Relaxed surfaces of Ba6GeO2 (C2/m)

Miller indices refer to the conventional cell with roughly a = 15.2 Å, b = 5.7 Å, c = 10.9 Å, beta = 128.9°. A slab's termination, or an adsorbate's site, needn't be the most stable one. Unless it was free, the lattice is the bulk crystal's, which may come from another functional.

A (001) slab with Ba10O4 beyond the crystal's formula (Ba22Ge2O8, net moment 0.2 μB), relaxed in r2SCAN+rVV10:
32
Lattice="8.0039 0 0 -4.1402 10.4293 0 0 0 29.775" pbc="T T F"
Ba 5.338 4.818 8.223
Ba 1.266 7.224 8.58
Ba -2.373 9.044 8.988
Ba 5.34 0.882 9.054
Ba 0.941 2.973 9.173
O 6.534 3.135 9.39
O 0.018 9.072 9.413
Ba 6.164 3.67 12.024
Ba 0.135 8.818 12.099
Ba 0.042 0.003 13.123
Ba 2.012 5.213 13.07
O -1.757 9.509 13.646
Ba 3.229 1.769 13.733
O 4.31 4.336 13.656
Ba 5.144 6.991 13.74
Ge 0.159 2.906 14.888
Ge 2.091 8.121 14.888
Ba 5.092 4.044 16.042
Ba -0.963 9.252 16.035
O 4.011 1.477 16.119
O -2.066 6.733 16.129
Ba 6.309 0.6 16.705
Ba 0.276 5.81 16.652
Ba 4.046 7.425 17.676
Ba 2.157 2.143 17.751
O 1.788 2.678 20.385
O 4.163 7.171 20.362
Ba -0.623 2.839 20.602
Ba 2.981 4.931 20.721
Ba -1.45 7.198 20.787
Ba 2.915 9.018 21.195
Ba 2.983 0.995 21.552

A (001) slab with Ba2 beyond the crystal's formula (Ba26Ge4O8, net moment 1 μB), relaxed in r2SCAN+rVV10:
38
Lattice="5.561 0 0 0 15.0109 0 0 0 36.8182" pbc="T T F"
Ba 0 8.863 9.017
Ba 0 4.637 11.583
Ba 2.781 11.951 11.675
Ba 0 0.194 12.445
Ba 2.781 7.695 12.548
O 0 2.64 13.079
O 2.781 10.158 13.331
Ba 2.781 2.541 13.365
Ba 0 9.926 13.491
Ge 2.781 14.252 14.248
Ge 0 6.581 14.322
Ba 0 3.371 15.627
O 2.781 3.214 15.824
Ba 2.781 10.929 15.774
O 0 10.722 15.966
Ba 0 13.35 15.971
Ba 2.781 5.799 16.081
Ba 2.781 1.011 17.065
Ba 0 8.473 17.161
Ba 0 11.46 19.657
Ba 2.781 3.912 19.753
Ba 2.781 14.134 20.737
Ba 0 6.583 20.847
O 0 9.212 20.852
O 2.781 1.709 20.994
Ba 2.781 9.004 21.045
Ba 0 1.551 21.191
Ge 0 13.353 22.497
Ge 2.781 5.681 22.57
Ba 0 10.008 23.327
Ba 2.781 2.381 23.453
O 2.781 9.776 23.487
O 0 2.282 23.739
Ba 2.781 12.239 24.27
Ba 0 4.728 24.374
Ba 2.781 7.983 25.143
Ba 0 0.286 25.235
Ba 0 11.07 27.801

A (001) slab with Ba22O8 beyond the crystal's formula (Ba34Ge2O12, net moment 2.5 μB), relaxed in r2SCAN+rVV10:
48
Lattice="8.0039 0 0 -4.1402 10.4293 0 0 0 37.4609" pbc="T T F"
Ba 0.716 2.686 7.172
Ba 4.504 0.975 7.611
O 2.788 2.475 8.354
Ba -0.525 6.629 8.448
Ba 3.621 4.997 8.826
Ba 4.333 9.165 9.317
O -2.703 6.853 9.435
Ba 2.401 1.885 10.81
O 3.8 4.336 11.297
O -2.367 9.523 11.491
Ba 5.967 3.066 11.681
Ba 0.118 9.165 11.817
Ba 5.173 6.706 11.906
Ba 1.921 5.089 12.83
Ba -3.795 10.227 13.351
Ba 4.36 1.309 15.793
Ba -1.623 6.584 15.978
Ba 0.194 2.883 16.879
Ba 2.157 8.083 16.861
O 2.558 2.033 17.377
Ba 3.382 4.698 17.55
O 4.5 7.241 17.531
Ba -2.698 9.875 17.701
Ge 6.389 0.598 18.73
Ge 0.317 5.813 18.73
Ba 3.333 1.751 19.76
O 4.138 4.385 19.93
Ba -2.748 6.927 19.911
O -1.923 9.593 20.084
Ba 6.481 3.543 20.599
Ba 0.441 8.742 20.582
Ba 2.257 5.041 21.483
Ba -3.726 10.316 21.668
Ba 4.43 1.399 24.11
Ba -1.287 6.537 24.631
Ba 0.517 2.46 25.644
Ba 3.465 4.919 25.555
Ba 2.672 8.56 25.779
O 3.001 2.103 25.97
O 4.838 7.29 26.164
Ba -1.767 9.741 26.651
O 3.338 4.773 28.025
Ba 4.305 2.461 28.144
Ba 5.018 6.629 28.635
Ba 1.16 4.997 29.013
O -2.154 9.151 29.107
Ba 0.271 0.222 29.85
Ba -0.081 8.94 30.289
